Relaxed point defects in MgZn4S5 (P3m1)

Each is one defect in a periodic cell, named by the atoms that it adds and removes. Nearby atoms may have rearranged, and its site needn't be the most stable one. Unless it was free, the lattice is the bulk crystal's, which may come from another functional.

Zn in place of one S atom (Mg18S89Zn73, charge -2), relaxed in r2SCAN:
180
Lattice="11.5333 0 0 5.7666 9.9881 0 0 0 31.5492" pbc="T T T"
Mg 13.438 3.353 0.008
Mg 17.276 9.968 0.038
Mg 9.556 3.362 0.121
S 3.832 2.228 0.902
S 7.626 2.212 0.938
S 11.513 2.226 0.933
S 5.747 5.548 0.885
S 9.596 5.608 0.946
S 13.44 5.58 0.914
S 7.691 8.879 0.925
S 11.512 8.91 0.874
S 15.335 8.873 0.927
Zn 3.816 2.225 3.203
Zn 7.638 2.215 3.234
Zn 11.508 2.224 3.227
Zn 5.735 5.55 3.193
Zn 9.582 5.57 3.242
Zn 13.424 5.565 3.216
Zn 7.673 8.876 3.225
Zn 11.5 8.897 3.181
Zn 15.343 8.879 3.226
S 3.826 0.013 4.025
S 7.658 -0.001 4.034
S 11.512 0.003 4.025
S 5.731 3.344 4.031
S 9.58 3.336 4.022
S 13.435 3.342 4.022
S 7.652 6.661 4.034
S 11.512 6.686 4.028
S 15.358 6.66 4.026
Mg 3.842 0.004 6.457
Mg 7.682 0.001 6.464
Mg 11.529 0.001 6.455
Mg 5.759 3.334 6.461
Mg 9.606 3.332 6.453
Mg 13.452 3.333 6.453
Mg 7.682 6.661 6.464
Mg 11.532 6.666 6.46
Mg 15.375 6.659 6.458
S 3.839 2.223 7.362
S 7.685 2.224 7.36
S 11.53 2.223 7.356
S 5.763 5.552 7.366
S 9.61 5.552 7.359
S 13.453 5.551 7.362
S 7.687 8.883 7.36
S 11.528 8.883 7.368
S 15.375 8.88 7.361
Zn 3.838 2.207 9.686
Zn 7.684 2.208 9.685
Zn 11.528 2.206 9.682
Zn 5.761 5.537 9.689
Zn 9.606 5.535 9.684
Zn 13.451 5.534 9.687
Zn 7.682 8.868 9.685
Zn 11.527 8.866 9.69
Zn 15.374 8.865 9.686
S 1.919 3.319 10.449
S 5.764 3.319 10.446
S 9.611 3.32 10.448
S 3.842 6.65 10.449
S 11.532 6.647 10.446
S 7.688 6.651 10.446
S 9.607 9.979 10.449
S 13.455 9.979 10.446
S 5.764 9.98 10.45
Zn 1.939 3.324 12.788
Zn 5.785 3.324 12.785
Zn 9.63 3.322 12.788
Zn 3.859 6.655 12.788
Zn 7.706 6.652 12.785
Zn 11.551 6.652 12.785
Zn 5.783 9.984 12.79
Zn 9.626 9.987 12.788
Zn 13.471 9.983 12.785
S 3.859 2.214 13.541
S 7.702 2.21 13.538
S 11.547 2.211 13.544
S 5.779 5.541 13.536
S 9.625 5.539 13.538
S 13.467 5.54 13.54
S 7.702 8.868 13.537
S 11.545 8.869 13.535
S 15.388 8.872 13.539
Zn 3.845 2.19 15.895
Zn 7.692 2.186 15.891
Zn 11.536 2.186 15.902
Zn 5.768 5.513 15.887
Zn 9.61 5.511 15.891
Zn 13.454 5.513 15.894
Zn 7.686 8.842 15.891
Zn 11.536 8.846 15.885
Zn 15.38 8.849 15.893
S 1.929 3.302 16.642
S 5.775 3.302 16.632
S 9.615 3.3 16.64
S 3.852 6.629 16.617
S 7.692 6.626 16.631
S 11.534 6.634 16.628
S 5.773 9.957 16.639
S 9.617 9.958 16.615
S 13.458 9.961 16.636
Zn 7.703 0 19.005
Zn 1.948 3.312 19.021
Zn 5.804 3.312 19
Zn 9.639 3.311 19.014
Zn 3.877 6.638 18.978
Zn 7.718 6.632 19
Zn 11.549 6.662 18.993
Zn 5.792 9.968 19.014
Zn 9.649 9.966 18.975
S 3.883 2.19 19.704
S 11.554 2.195 19.721
S 5.788 5.527 19.739
S 9.641 5.533 19.736
S 13.473 5.552 19.696
S 7.731 8.85 19.699
S 15.383 8.852 19.697
S 7.714 2.209 19.757
S 11.555 8.868 19.751
Zn 3.906 2.181 22.078
Zn 11.544 2.169 22.117
Zn 5.771 5.511 22.121
Zn 9.646 5.494 22.113
Zn 13.468 5.564 22.065
Zn 7.72 8.816 22.068
Zn 15.375 8.839 22.069
Zn 11.551 8.877 22.138
Zn 7.732 2.22 22.157
S 1.978 3.327 22.651
S 5.79 9.892 22.708
S 3.855 6.638 22.839
S 7.714 6.606 22.837
S 9.612 9.967 22.849
S 5.788 3.299 22.869
S 9.661 3.309 22.869
S 11.556 6.657 22.868
S 13.486 9.976 22.859
Zn 13.018 3.49 24.931
Zn 5.967 9.948 25.085
Zn 3.786 0.068 25.243
Zn 10.507 3.734 25.164
Zn 7.694 6.569 25.202
Zn 15.382 6.696 25.219
Zn 7.781 0.106 25.26
Zn 5.755 3.242 25.28
Zn 11.584 6.791 25.264
S 3.662 2.303 25.9
S 7.78 2.307 25.944
S 5.747 5.519 25.949
S 15.435 8.882 25.932
S 13.478 5.621 25.962
S 9.656 5.688 26.02
S 7.771 8.723 25.965
S 11.556 9.011 25.952
Zn 11.658 1.93 26.192
Zn 7.625 2.249 28.231
Zn 3.684 2.259 28.23
Zn 13.417 5.545 28.29
Zn 5.72 5.552 28.284
Zn 9.568 5.574 28.337
Zn 7.58 8.911 28.28
Zn 11.497 8.921 28.281
Zn 15.406 8.91 28.26
Zn 11.23 2.381 28.379
S 5.661 3.32 29.045
S 3.784 0.028 29.059
S 7.675 0.023 29.069
S 7.631 6.689 29.091
S 11.506 6.703 29.1
S 15.339 6.68 29.073
S 13.387 3.391 29.173
S 17.252 9.964 29.216
S 9.359 3.464 29.308
Mg 3.81 0.02 31.489
Mg 7.682 0.017 31.495
Mg 5.742 3.333 31.471
Mg 7.665 6.668 31.509
Mg 11.519 6.678 31.523
Mg 15.363 6.67 31.495

Zn in place of one S atom (Mg18S89Zn73, charge +1, atomic moments summing to 0.5 μB), relaxed in r2SCAN:
180
Lattice="11.5333 0 0 5.7666 9.9881 0 0 0 31.5492" pbc="T T T"
Mg 0.003 0.003 0.006
Mg 3.849 0.003 0.01
Mg 7.692 0.004 0.009
Mg 1.925 3.333 0.004
Mg 5.77 3.333 0.008
Mg 9.613 3.332 0.004
Mg 3.848 6.661 0.01
Mg 7.691 6.661 0.01
Mg 11.536 6.663 0.009
S 3.848 2.225 0.883
S 7.693 2.225 0.884
S 11.537 2.224 0.88
S 5.771 5.552 0.886
S 9.615 5.552 0.883
S 13.459 5.552 0.882
S 7.693 8.882 0.883
S 11.538 8.883 0.886
S 15.382 8.882 0.883
Zn 3.838 2.214 3.22
Zn 7.684 2.214 3.222
Zn 11.527 2.214 3.218
Zn 5.761 5.543 3.223
Zn 9.606 5.543 3.221
Zn 13.449 5.542 3.22
Zn 7.683 8.873 3.22
Zn 11.527 8.872 3.223
Zn 15.373 8.873 3.221
S 5.764 3.326 3.995
S 9.61 3.327 3.995
S 13.452 3.326 3.995
S 7.687 6.657 3.994
S 11.532 6.655 3.996
S 15.374 6.657 3.994
S 5.765 9.987 3.995
S 9.608 9.986 3.995
S 13.454 9.986 3.994
Mg 0.005 0.005 6.447
Mg 3.85 0.006 6.447
Mg 7.694 0.006 6.446
Mg 1.927 3.335 6.447
Mg 5.772 3.334 6.447
Mg 9.615 3.335 6.447
Mg 3.849 6.664 6.447
Mg 7.694 6.664 6.447
Mg 11.538 6.663 6.449
S 3.85 2.226 7.339
S 7.695 2.225 7.339
S 11.539 2.226 7.337
S 5.772 5.555 7.336
S 9.617 5.555 7.339
S 13.462 5.555 7.338
S 7.695 8.884 7.337
S 11.54 8.885 7.336
S 15.383 8.884 7.337
Zn 3.835 2.213 9.665
Zn 7.683 2.212 9.666
Zn 11.525 2.212 9.663
Zn 5.758 5.542 9.662
Zn 9.603 5.541 9.665
Zn 13.448 5.539 9.665
Zn 7.679 8.873 9.664
Zn 11.527 8.873 9.662
Zn 15.372 8.872 9.664
S 11.529 -0.001 10.446
S 5.761 3.325 10.438
S 9.609 3.325 10.443
S 13.449 3.324 10.446
S 7.683 6.656 10.436
S 11.53 6.656 10.435
S 15.373 6.655 10.439
S 9.606 9.984 10.438
S 13.454 9.984 10.439
Zn 0.005 0.008 12.772
Zn 3.851 0.008 12.765
Zn 7.696 0.011 12.766
Zn 5.772 3.341 12.764
Zn 9.613 3.34 12.77
Zn 13.459 3.339 12.772
Zn 3.85 6.669 12.766
Zn 7.692 6.67 12.763
Zn 11.537 6.676 12.76
S 3.846 2.225 13.545
S 7.688 2.227 13.546
S 5.767 5.555 13.544
S 9.613 5.56 13.538
S 13.453 5.557 13.543
S 7.692 8.884 13.544
S 11.537 8.888 13.545
S 15.379 8.883 13.547
S 11.531 2.225 13.555
Zn 3.84 2.194 15.86
Zn 7.67 2.217 15.865
Zn 11.471 2.18 15.873
Zn 5.753 5.536 15.863
Zn 9.591 5.56 15.853
Zn 13.43 5.561 15.858
Zn 7.681 8.865 15.861
Zn 11.53 8.877 15.865
Zn 15.372 8.862 15.868
S 7.692 0.001 16.633
S 5.748 3.321 16.647
S 9.587 3.347 16.645
S 13.426 3.316 16.628
S 15.364 6.645 16.645
S 7.669 6.652 16.636
S 11.518 6.661 16.636
S 9.604 9.978 16.639
S 5.764 9.964 16.672
Zn 2.22 3.516 18.861
Zn 11.528 6.701 18.949
Zn 7.714 0.027 18.95
Zn 5.792 3.326 18.97
Zn 9.522 3.538 18.958
Zn 7.654 6.639 18.95
Zn 15.386 6.688 18.966
Zn 5.875 9.816 19.001
Zn 9.648 9.96 18.952
Zn 11.448 2.182 19.659
S 3.853 2.197 19.761
S 7.715 2.242 19.751
S 5.742 5.537 19.753
S 13.444 5.581 19.764
S 9.594 5.67 19.774
S 7.779 8.805 19.771
S 11.575 8.901 19.754
S 15.386 8.886 19.757
Zn 3.847 2.184 22.113
Zn 7.669 2.195 22.09
Zn 5.761 5.531 22.095
Zn 9.595 5.574 22.1
Zn 13.427 5.572 22.114
Zn 7.712 8.838 22.099
Zn 15.346 8.84 22.094
Zn 11.535 8.878 22.094
Zn 11.522 2.185 22.524
S 1.931 3.335 22.855
S 5.759 3.315 22.859
S 9.589 3.342 22.861
S 3.839 6.635 22.868
S 7.673 6.641 22.887
S 11.517 6.666 22.871
S 5.767 9.929 22.874
S 9.61 9.971 22.871
S 13.46 9.982 22.865
Zn 3.859 0.002 25.225
Zn 7.697 0.011 25.217
Zn 1.94 3.343 25.249
Zn 5.772 3.343 25.213
Zn 9.598 3.353 25.245
Zn 3.853 6.661 25.221
Zn 7.691 6.659 25.235
Zn 11.538 6.682 25.223
Zn 5.78 9.964 25.258
S 3.852 2.22 25.972
S 7.686 2.225 25.973
S 11.531 2.219 25.951
S 5.766 5.55 25.981
S 9.62 5.562 25.98
S 13.454 5.557 25.972
S 7.705 8.874 25.984
S 11.543 8.89 25.983
S 15.375 8.877 25.977
Zn 3.838 2.207 28.328
Zn 7.681 2.208 28.328
Zn 11.527 2.206 28.323
Zn 5.758 5.536 28.332
Zn 9.605 5.54 28.334
Zn 13.446 5.541 28.329
Zn 7.686 8.864 28.337
Zn 11.528 8.87 28.334
Zn 15.37 8.866 28.332
S 5.762 3.32 29.091
S 9.611 3.32 29.083
S 13.449 3.322 29.083
S 7.685 6.649 29.094
S 3.839 6.65 29.093
S 11.529 6.653 29.093
S 5.764 9.982 29.087
S 9.608 9.982 29.094
S 13.454 9.982 29.092

Zn in place of one S atom (Mg18S89Zn73, charge -1, atomic moments summing to 0.5 μB), relaxed in r2SCAN:
180
Lattice="11.5333 0 0 5.7666 9.9881 0 0 0 31.5492" pbc="T T T"
Mg 9.57 3.348 0.04
Mg 13.436 3.353 0.029
Mg 17.277 9.962 0.099
S 3.829 2.232 0.903
S 7.643 2.231 0.908
S 11.508 2.23 0.918
S 5.748 5.555 0.883
S 9.594 5.577 0.913
S 13.432 5.579 0.912
S 7.701 8.87 0.921
S 11.505 8.909 0.876
S 15.323 8.876 0.928
Zn 3.818 2.231 3.22
Zn 7.65 2.23 3.223
Zn 11.503 2.231 3.232
Zn 5.735 5.559 3.205
Zn 9.583 5.566 3.228
Zn 13.424 5.567 3.228
Zn 7.675 8.877 3.233
Zn 11.499 8.899 3.195
Zn 15.337 8.888 3.238
S 3.823 0.016 4.022
S 7.653 0.014 4.023
S 11.513 0.005 4.015
S 5.739 3.348 4.018
S 9.582 3.343 4.015
S 13.432 3.344 4.016
S 7.658 6.662 4.023
S 11.508 6.685 4.016
S 15.356 6.669 4.022
Mg 3.842 0.004 6.463
Mg 7.681 0.004 6.464
Mg 11.529 0.003 6.458
Mg 5.762 3.334 6.46
Mg 9.606 3.333 6.457
Mg 13.451 3.333 6.457
Mg 7.685 6.659 6.464
Mg 11.529 6.665 6.458
Mg 15.374 6.659 6.463
S 3.841 2.225 7.355
S 7.686 2.225 7.354
S 11.53 2.223 7.351
S 5.764 5.551 7.357
S 9.611 5.551 7.354
S 13.451 5.552 7.354
S 7.686 8.881 7.352
S 11.53 8.881 7.359
S 15.375 8.881 7.351
Zn 3.84 2.203 9.683
Zn 7.686 2.203 9.683
Zn 11.529 2.202 9.681
Zn 5.764 5.531 9.685
Zn 9.607 5.531 9.683
Zn 13.453 5.532 9.683
Zn 7.684 8.863 9.682
Zn 11.531 8.86 9.686
Zn 15.374 8.862 9.681
S 1.921 3.316 10.444
S 5.766 3.315 10.447
S 9.611 3.315 10.446
S 3.846 6.647 10.446
S 7.688 6.646 10.446
S 11.533 6.644 10.445
S 5.765 9.974 10.447
S 9.611 9.975 10.445
S 13.456 9.976 10.447
Zn 1.941 3.323 12.782
Zn 5.786 3.321 12.784
Zn 9.632 3.323 12.783
Zn 3.86 6.652 12.783
Zn 7.708 6.651 12.783
Zn 11.552 6.65 12.782
Zn 5.786 9.982 12.785
Zn 9.628 9.984 12.782
Zn 13.472 9.982 12.784
S 3.859 2.211 13.544
S 7.705 2.211 13.541
S 11.549 2.211 13.543
S 5.78 5.539 13.54
S 9.626 5.539 13.544
S 13.469 5.538 13.543
S 7.704 8.868 13.54
S 11.546 8.868 13.539
S 15.39 8.869 13.539
Zn 3.847 2.188 15.889
Zn 7.69 2.185 15.886
Zn 11.532 2.189 15.89
Zn 5.766 5.518 15.883
Zn 9.612 5.514 15.888
Zn 13.455 5.516 15.887
Zn 7.685 8.843 15.883
Zn 15.377 8.848 15.884
Zn 11.536 8.854 15.882
S 1.929 3.303 16.638
S 5.776 3.305 16.638
S 9.612 3.301 16.645
S 3.849 6.634 16.633
S 7.693 6.629 16.636
S 11.537 6.641 16.627
S 5.77 9.96 16.634
S 9.613 9.959 16.631
S 13.462 9.963 16.65
Zn 7.711 0.005 19.005
Zn 1.953 3.323 18.994
Zn 5.8 3.32 18.989
Zn 9.638 3.32 19.002
Zn 7.71 6.647 18.988
Zn 3.875 6.651 18.983
Zn 11.552 6.679 18.975
Zn 5.798 9.968 18.984
Zn 9.64 9.973 18.98
S 3.877 2.202 19.718
S 11.562 2.197 19.709
S 9.64 5.552 19.719
S 13.468 5.56 19.707
S 7.719 8.861 19.735
S 15.397 8.867 19.732
S 7.712 2.218 19.764
S 5.788 5.536 19.752
S 11.554 8.881 19.756
Zn 3.887 2.202 22.073
Zn 7.699 2.21 22.141
Zn 11.547 2.186 22.066
Zn 5.769 5.513 22.115
Zn 9.638 5.56 22.065
Zn 13.475 5.574 22.054
Zn 7.693 8.852 22.092
Zn 11.546 8.893 22.119
Zn 15.383 8.871 22.092
S 1.961 3.343 22.707
S 9.653 3.346 22.788
S 7.702 6.631 22.84
S 3.862 6.659 22.849
S 5.779 9.948 22.824
S 5.778 3.305 22.88
S 11.559 6.674 22.864
S 9.608 9.987 22.856
S 13.474 9.985 22.875
Zn 10.539 3.777 24.927
Zn 13.1 3.611 24.998
Zn 3.754 0.09 25.223
Zn 7.715 0.119 25.249
Zn 7.7 6.584 25.193
Zn 3.871 6.688 25.207
Zn 11.543 6.829 25.242
Zn 5.803 9.859 25.209
Zn 5.727 3.256 25.266
S 3.596 2.329 25.907
S 7.741 2.307 25.933
S 5.754 5.524 25.959
S 9.66 5.642 25.978
S 13.46 5.701 25.991
S 7.716 8.766 25.975
S 15.35 8.866 25.978
S 11.502 9.028 25.965
Zn 11.635 2.012 26.171
Zn 3.733 2.244 28.242
Zn 7.649 2.224 28.219
Zn 5.74 5.524 28.294
Zn 9.611 5.504 28.306
Zn 13.414 5.542 28.324
Zn 7.627 8.848 28.304
Zn 11.499 8.905 28.296
Zn 15.356 8.865 28.309
Zn 11.431 2.121 28.494
S 3.789 0.017 29.064
S 7.667 0.012 29.084
S 5.703 3.299 29.054
S 7.677 6.622 29.083
S 15.353 6.64 29.094
S 11.501 6.685 29.099
S 9.519 3.338 29.181
S 13.407 3.354 29.164
S 5.732 9.858 29.251
Mg 3.812 0.026 31.507
Mg 7.67 0.022 31.52
Mg 5.735 3.338 31.495
Mg 7.67 6.663 31.52
Mg 11.511 6.681 31.537
Mg 15.358 6.669 31.53
